Relaxed crystal structures

Hg2ZnS3 (Cmc21), relaxed in HSE06:
{"group": "Cmc2_1", "cell": {"a": 12.182, "b": 7.041, "c": 6.635}, "sites": [["Hg", "8b", 0.1627, 0.1708, 0], ["Zn", "4a", 0, 0.3389, 0.4989], ["S", "4a", 0, 0.3552, 0.8551], ["S", "8b", 0.1569, 0.1762, 0.3862]]}

Hg2ZnS3 (Cc), relaxed in HSE06:
{"group": "Cc", "cell": {"a": 7.024, "b": 12.228, "c": 7.012, "beta": 109.13}, "sites": [["Zn", "4a", 0, 0.0799, 0], ["Hg", "4a", 0.0014, 0.4158, 0.0004], ["Hg", "4a", -0.0042, 0.756, -0.0012], ["S", "4a", 0.3544, 0.0851, 0.1144], ["S", "4a", 0.3863, 0.428, 0.1418], ["S", "4a", 0.3801, 0.7382, 0.1139]]}
